Relaxed structures from a DFT study of P on Te's site at the coherent twin boundary on (111) in ZnTe (F-43m)

They can include metastable forms and reference structures, such as a clean host or a free molecule. Learned potentials proposed many of the starting structures, and made any amorphous part.

A guest at one site (PTe119Zn120, charge -1), relaxed in r2SCAN:
240
Lattice="12.9704 -7.4884 0 0 14.9769 0 0 0 35.3345" pbc="T T T"
Zn 10.802 -3.767 0.005
Zn 4.306 0.018 0.005
Zn 2.168 3.721 0.005
Zn 10.832 3.751 0.005
Zn 8.664 7.507 0.005
Zn 2.138 11.24 0.005
Zn 0 0.001 0.311
Te 10.847 -3.786 2.641
Te 6.481 -3.742 2.632
P -0.001 0 2.63
Te 4.266 -0.013 2.641
Te 8.646 0 2.636
Te 2.121 3.702 2.641
Te 6.488 3.747 2.632
Te 10.824 3.799 2.641
Te -0.001 7.485 2.632
Te 4.323 7.489 2.636
Te 8.702 7.476 2.641
Te 2.144 11.288 2.641
Zn 1.897 -1.096 3.396
Zn -0.001 2.192 3.396
Zn 11.071 6.393 3.396
Zn 8.658 -4.998 3.479
Zn 10.812 -1.284 3.491
Zn 6.451 -1.233 3.491
Zn 4.311 2.49 3.479
Zn 8.675 2.518 3.491
Zn 2.157 6.204 3.491
Zn 6.518 6.255 3.491
Zn -0.001 9.998 3.479
Zn 4.294 10.007 3.491
Te 8.653 -4.997 6.144
Te 10.808 -1.253 6.148
Te 2.143 -1.238 6.097
Te 6.48 -1.246 6.148
Te -0.001 2.476 6.097
Te 4.315 2.492 6.144
Te 8.65 2.499 6.148
Te 2.16 6.235 6.148
Te 6.489 6.242 6.148
Te 10.825 6.25 6.097
Te -0.001 9.993 6.144
Te 4.319 9.988 6.148
Zn 10.829 -6.253 7.018
Zn 4.292 -2.478 7
Zn 8.643 -2.502 7.021
Zn 2.139 1.235 7.018
Zn 10.815 1.249 7.02
Zn 6.48 1.254 7.02
Zn -0.001 4.957 7
Zn 4.326 4.986 7.021
Zn 8.677 5.01 7
Zn 2.153 8.737 7.02
Zn 6.488 8.743 7.02
Zn -0.001 12.506 7.018
Te 10.809 -6.241 9.691
Te 4.316 -2.493 9.678
Te 8.644 -2.497 9.691
Te 2.161 1.248 9.69
Te 10.81 1.246 9.691
Te 6.486 1.25 9.691
Te -0.001 4.984 9.678
Te 4.326 4.992 9.691
Te 8.653 4.996 9.678
Te 2.16 8.734 9.691
Te 6.484 8.739 9.691
Te -0.001 12.481 9.691
Zn 8.648 -4.994 10.572
Zn 10.812 -1.254 10.567
Zn 2.159 -1.247 10.573
Zn 6.479 -1.249 10.567
Zn -0.001 2.493 10.573
Zn 4.321 2.494 10.572
Zn 8.649 2.501 10.567
Zn 2.158 6.235 10.567
Zn 6.491 6.24 10.567
Zn 10.811 6.242 10.573
Zn -0.001 9.986 10.572
Zn 4.32 9.99 10.567
Te 8.647 -4.993 13.228
Te 2.162 -1.248 13.229
Te 6.484 -1.249 13.224
Te 10.81 -1.25 13.224
Te 0 2.496 13.229
Te 4.324 2.496 13.228
Te 8.648 2.497 13.224
Te 2.161 6.239 13.224
Te 6.487 6.24 13.224
Te 10.809 6.24 13.229
Te 0 9.984 13.228
Te 4.323 9.986 13.224
Zn 6.485 -3.744 14.107
Zn 10.809 -3.745 14.109
Zn 0 0 14.11
Zn 4.323 0 14.109
Zn 8.647 -0.001 14.103
Zn 2.162 3.744 14.109
Zn 6.486 3.744 14.107
Zn 10.809 3.744 14.109
Zn 0 7.487 14.107
Zn 4.324 7.488 14.103
Zn 8.648 7.488 14.109
Zn 2.162 11.233 14.109
Te 6.486 -3.744 16.762
Te 10.809 -3.744 16.763
Te 0.001 0 16.764
Te 4.325 0 16.763
Te 8.648 0 16.759
Te 2.163 3.744 16.763
Te 6.487 3.744 16.762
Te 10.81 3.744 16.763
Te 0.001 7.488 16.762
Te 4.324 7.488 16.759
Te 8.648 7.488 16.764
Te 2.163 11.232 16.763
Zn 10.809 -6.241 17.648
Zn 4.324 -2.496 17.648
Zn 8.647 -2.496 17.647
Zn 2.163 1.248 17.648
Zn 6.487 1.248 17.647
Zn 10.809 1.247 17.647
Zn 0.001 4.992 17.648
Zn 4.325 4.993 17.647
Zn 8.648 4.992 17.648
Zn 2.163 8.735 17.647
Zn 6.485 8.736 17.647
Zn 0.001 12.48 17.648
Te 10.81 -6.24 20.299
Te 4.325 -2.496 20.299
Te 8.648 -2.496 20.298
Te 2.163 1.248 20.299
Te 6.487 1.248 20.298
Te 10.81 1.248 20.298
Te 0.002 4.992 20.299
Te 4.325 4.993 20.298
Te 8.649 4.992 20.299
Te 2.164 8.736 20.298
Te 6.486 8.737 20.298
Te 0.001 12.481 20.299
Zn 8.648 -4.992 21.186
Zn 2.163 -1.248 21.187
Zn 6.486 -1.248 21.187
Zn 10.81 -1.248 21.187
Zn 0.001 2.496 21.187
Zn 4.325 2.496 21.186
Zn 8.648 2.496 21.187
Zn 2.163 6.24 21.187
Zn 6.487 6.24 21.187
Zn 10.81 6.24 21.187
Zn 0.001 9.984 21.186
Zn 4.325 9.985 21.187
Te 8.649 -4.992 23.833
Te 2.163 -1.248 23.833
Te 6.487 -1.248 23.834
Te 10.811 -1.248 23.834
Te 0.002 2.497 23.833
Te 4.325 2.496 23.833
Te 8.648 2.497 23.834
Te 2.163 6.241 23.834
Te 6.487 6.24 23.834
Te 10.81 6.241 23.833
Te 0.002 9.985 23.833
Te 4.325 9.986 23.834
Zn 6.488 -3.744 24.731
Zn 10.81 -3.744 24.731
Zn 0.002 0 24.73
Zn 4.325 0.001 24.73
Zn 8.649 0 24.729
Zn 2.163 3.744 24.73
Zn 6.486 3.744 24.731
Zn 10.811 3.745 24.731
Zn 0.002 7.49 24.731
Zn 4.325 7.489 24.729
Zn 8.649 7.489 24.731
Zn 2.163 11.233 24.73
Te 6.49 -3.746 27.384
Te 10.811 -3.744 27.383
Te 0.001 0.001 27.382
Te 4.324 0 27.383
Te 8.648 0.001 27.381
Te 2.162 3.744 27.383
Te 6.483 3.743 27.384
Te 10.81 3.746 27.383
Te 0.001 7.494 27.384
Te 4.325 7.489 27.381
Te 8.649 7.489 27.383
Te 2.163 11.235 27.383
Zn 8.652 -4.994 28.288
Zn 2.162 -1.247 28.284
Zn 6.486 -1.248 28.279
Zn 10.811 -1.247 28.279
Zn 0.001 2.496 28.285
Zn 4.321 2.495 28.288
Zn 8.648 2.497 28.279
Zn 2.162 6.242 28.279
Zn 6.487 6.241 28.279
Zn 10.811 6.242 28.285
Zn 0.001 9.99 28.288
Zn 4.325 9.986 28.279
Te 8.658 -4.998 30.928
Te 2.16 -1.246 30.921
Te 6.486 -1.249 30.916
Te 10.81 -1.247 30.916
Te 0 2.494 30.921
Te 4.313 2.491 30.927
Te 8.646 2.498 30.916
Te 2.161 6.242 30.916
Te 6.486 6.24 30.916
Te 10.812 6.243 30.922
Te 0.001 9.998 30.927
Te 4.325 9.986 30.916
Zn 10.821 -6.246 31.846
Zn 4.321 -2.494 31.813
Zn 8.648 -2.497 31.808
Zn 2.15 1.242 31.846
Zn 6.484 1.249 31.808
Zn 10.811 1.251 31.808
Zn 0 4.99 31.813
Zn 4.323 4.991 31.808
Zn 8.65 4.995 31.813
Zn 2.161 8.739 31.808
Zn 6.488 8.738 31.808
Zn 0.001 12.495 31.846
Te 4.314 -2.49 34.448
Te 8.648 -2.498 34.446
Te 6.482 1.248 34.446
Te 10.81 1.252 34.446
Te 0 4.982 34.448
Te 4.321 4.991 34.446
Te 8.656 4.999 34.448
Te 2.16 8.74 34.446
Te 6.488 8.737 34.446
Te 10.849 -6.263 34.479
Te 2.12 1.225 34.479
Te 0 12.529 34.479
Zn 6.476 -3.738 35.323
Zn 8.647 0.001 35.328
Zn 6.494 3.75 35.323
Zn 0 7.479 35.323
Zn 4.323 7.489 35.328

A guest at one site (PTe119Zn120, charge -1), relaxed in r2SCAN:
240
Lattice="12.9704 -7.4884 0 0 14.9769 0 0 0 35.3345" pbc="T T T"
Te 6.486 -3.744 2.636
Te 10.809 -3.743 2.636
Te 0 0.001 2.636
Te 4.323 0 2.636
Te 8.647 0.001 2.639
Te 2.161 3.745 2.636
Te 6.485 3.745 2.637
Te 10.808 3.745 2.636
Te 0 7.49 2.636
Te 4.324 7.489 2.639
Te 8.647 7.489 2.636
Te 2.162 11.234 2.636
Zn 8.648 -4.992 3.528
Zn 2.162 -1.247 3.528
Zn 6.485 -1.248 3.529
Zn 10.81 -1.248 3.529
Zn 0 2.497 3.528
Zn 4.323 2.497 3.528
Zn 8.647 2.498 3.529
Zn 2.161 6.241 3.529
Zn 6.486 6.241 3.529
Zn 10.809 6.241 3.528
Zn 0 9.986 3.528
Zn 4.324 9.986 3.529
Te 8.649 -4.993 6.17
Te 2.161 -1.247 6.171
Te 6.483 -1.248 6.172
Te 10.811 -1.249 6.172
Te 0 2.496 6.171
Te 4.323 2.496 6.17
Te 8.648 2.499 6.172
Te 2.16 6.239 6.172
Te 6.488 6.24 6.172
Te 10.81 6.241 6.171
Te 0 9.987 6.17
Te 4.324 9.987 6.172
Zn 10.81 -6.241 7.074
Zn 4.32 -2.494 7.077
Zn 8.647 -2.496 7.068
Zn 2.161 1.248 7.074
Zn 6.486 1.249 7.068
Zn 10.809 1.248 7.068
Zn 0 4.989 7.077
Zn 4.324 4.993 7.068
Zn 8.651 4.995 7.078
Zn 2.162 8.737 7.068
Zn 6.486 8.737 7.068
Zn 0 12.483 7.074
Te 10.812 -6.242 9.721
Te 4.313 -2.49 9.727
Te 8.646 -2.497 9.717
Te 2.16 1.246 9.721
Te 6.486 1.249 9.717
Te 10.81 1.247 9.717
Te 0.001 4.98 9.727
Te 4.325 4.991 9.717
Te 8.658 4.998 9.728
Te 2.161 8.736 9.716
Te 6.486 8.738 9.717
Te 0.001 12.483 9.721
Zn 8.65 -4.994 10.618
Zn 10.811 -1.25 10.613
Zn 2.151 -1.242 10.65
Zn 6.484 -1.249 10.613
Zn 0 2.482 10.65
Zn 4.321 2.494 10.618
Zn 8.648 2.498 10.613
Zn 2.161 6.239 10.613
Zn 6.488 6.24 10.613
Zn 10.821 6.247 10.65
Zn 0 9.988 10.618
Zn 4.323 9.986 10.613
Te 10.81 -1.251 13.249
Te 6.483 -1.248 13.249
Te 8.65 2.498 13.249
Te 2.161 6.237 13.249
Te 6.489 6.24 13.249
Te 4.322 9.986 13.249
Te 8.658 -4.999 13.251
Te 2.122 -1.225 13.281
Te 0.001 2.448 13.281
Te 4.314 2.49 13.251
Te 10.85 6.263 13.281
Te 0.001 9.995 13.251
Zn 6.495 -3.75 14.125
Zn 10.834 -3.751 14.141
Zn 4.307 -0.018 14.142
Zn 8.647 -0.001 14.13
Zn 2.138 3.738 14.142
Zn 6.477 3.738 14.125
Zn 10.803 3.767 14.142
Zn 0 7.498 14.125
Zn 4.324 7.488 14.13
Zn 8.665 7.47 14.142
Zn 2.169 11.256 14.142
Zn 0 -0.001 14.447
Te 10.826 -3.8 16.777
Te 6.489 -3.747 16.769
P 0.001 -0.001 16.766
Te 4.268 0.012 16.778
Te 8.647 -0.001 16.774
Te 2.146 3.689 16.778
Te 6.482 3.741 16.769
Te 10.848 3.785 16.778
Te 0.001 7.492 16.769
Te 4.324 7.488 16.774
Te 8.704 7.5 16.778
Te 2.123 11.274 16.777
Zn 11.073 -6.393 17.532
Zn 1.899 1.095 17.532
Zn 0 12.785 17.533
Zn 4.312 -2.491 17.617
Zn 8.676 -2.519 17.629
Zn 6.452 1.232 17.629
Zn 10.813 1.283 17.629
Zn 0 4.978 17.617
Zn 4.295 4.97 17.629
Zn 8.658 4.998 17.617
Zn 6.519 8.721 17.628
Zn 2.158 8.772 17.628
Te 10.826 -6.251 20.233
Te 2.144 1.237 20.233
Te 0 12.5 20.233
Te 4.317 -2.493 20.282
Te 8.651 -2.5 20.286
Te 6.481 1.246 20.286
Te 10.809 1.252 20.286
Te 0 4.983 20.282
Te 4.32 4.988 20.286
Te 8.654 4.996 20.283
Te 2.161 8.741 20.286
Te 6.49 8.734 20.286
Zn 8.678 -5.011 21.132
Zn 2.14 -1.236 21.149
Zn 0 2.47 21.149
Zn 4.293 2.478 21.132
Zn 10.831 6.252 21.149
Zn 0 10.019 21.132
Zn 6.482 -1.255 21.153
Zn 10.816 -1.249 21.153
Zn 8.644 2.501 21.154
Zn 2.155 6.24 21.153
Zn 6.489 6.234 21.153
Zn 4.327 9.99 21.153
Te 8.653 -4.997 23.8
Te 2.16 -1.248 23.811
Te 6.485 -1.25 23.813
Te 10.809 -1.248 23.813
Te 0 2.494 23.811
Te 4.317 2.492 23.8
Te 8.646 2.496 23.814
Te 2.16 6.241 23.813
Te 6.485 6.239 23.814
Te 10.81 6.241 23.811
Te 0 9.992 23.8
Te 4.324 9.985 23.813
Zn 6.492 -3.749 24.689
Zn 10.81 -3.747 24.693
Zn 0 0 24.696
Zn 4.32 -0.001 24.693
Zn 8.647 0 24.694
Zn 2.159 3.741 24.693
Zn 6.478 3.74 24.689
Zn 10.81 3.747 24.693
Zn 0 7.497 24.689
Zn 4.323 7.488 24.694
Zn 8.65 7.488 24.693
Zn 2.16 11.235 24.693
Te 6.487 -3.745 27.359
Te 10.808 -3.744 27.362
Te 0 0 27.365
Te 4.323 0 27.362
Te 8.647 0 27.363
Te 2.161 3.745 27.362
Te 6.483 3.743 27.359
Te 10.808 3.744 27.362
Te 0 7.491 27.359
Te 4.323 7.489 27.363
Te 8.647 7.489 27.362
Te 2.162 11.233 27.362
Zn 8.648 -4.992 28.248
Zn 2.162 -1.248 28.248
Zn 6.485 -1.249 28.246
Zn 10.81 -1.247 28.246
Zn 0 2.497 28.248
Zn 4.322 2.496 28.248
Zn 8.646 2.497 28.246
Zn 2.16 6.241 28.246
Zn 6.485 6.24 28.246
Zn 10.808 6.241 28.248
Zn 0 9.986 28.248
Zn 4.324 9.986 28.246
Te 8.647 -4.992 30.901
Te 2.162 -1.248 30.901
Te 6.485 -1.248 30.899
Te 10.809 -1.247 30.899
Te 0 2.497 30.9
Te 4.323 2.497 30.901
Te 8.646 2.497 30.899
Te 2.161 6.241 30.899
Te 6.485 6.241 30.899
Te 10.808 6.241 30.901
Te 0 9.985 30.901
Te 4.324 9.985 30.899
Zn 10.809 -6.24 31.785
Zn 4.324 -2.496 31.785
Zn 8.647 -2.495 31.784
Zn 2.161 1.249 31.785
Zn 6.485 1.248 31.785
Zn 10.808 1.249 31.784
Zn 0 4.993 31.785
Zn 4.323 4.993 31.785
Zn 8.646 4.993 31.785
Zn 2.162 8.737 31.784
Zn 6.485 8.737 31.784
Zn 0 12.482 31.785
Te 10.808 -6.24 34.436
Te 4.324 -2.495 34.435
Te 8.647 -2.495 34.436
Te 2.162 1.249 34.436
Te 6.485 1.249 34.436
Te 10.808 1.249 34.436
Te 0 4.993 34.435
Te 4.323 4.993 34.436
Te 8.646 4.993 34.436
Te 2.162 8.737 34.436
Te 6.485 8.737 34.436
Te 0 12.482 34.436
Zn 6.485 -3.743 35.324
Zn 10.809 -3.743 35.324
Zn 0 0.001 35.324
Zn 4.323 0.001 35.324
Zn 8.647 0.001 35.326
Zn 2.162 3.745 35.324
Zn 6.485 3.745 35.324
Zn 10.808 3.745 35.324
Zn 0 7.49 35.324
Zn 4.323 7.489 35.326
Zn 8.647 7.489 35.324
Zn 2.162 11.234 35.324
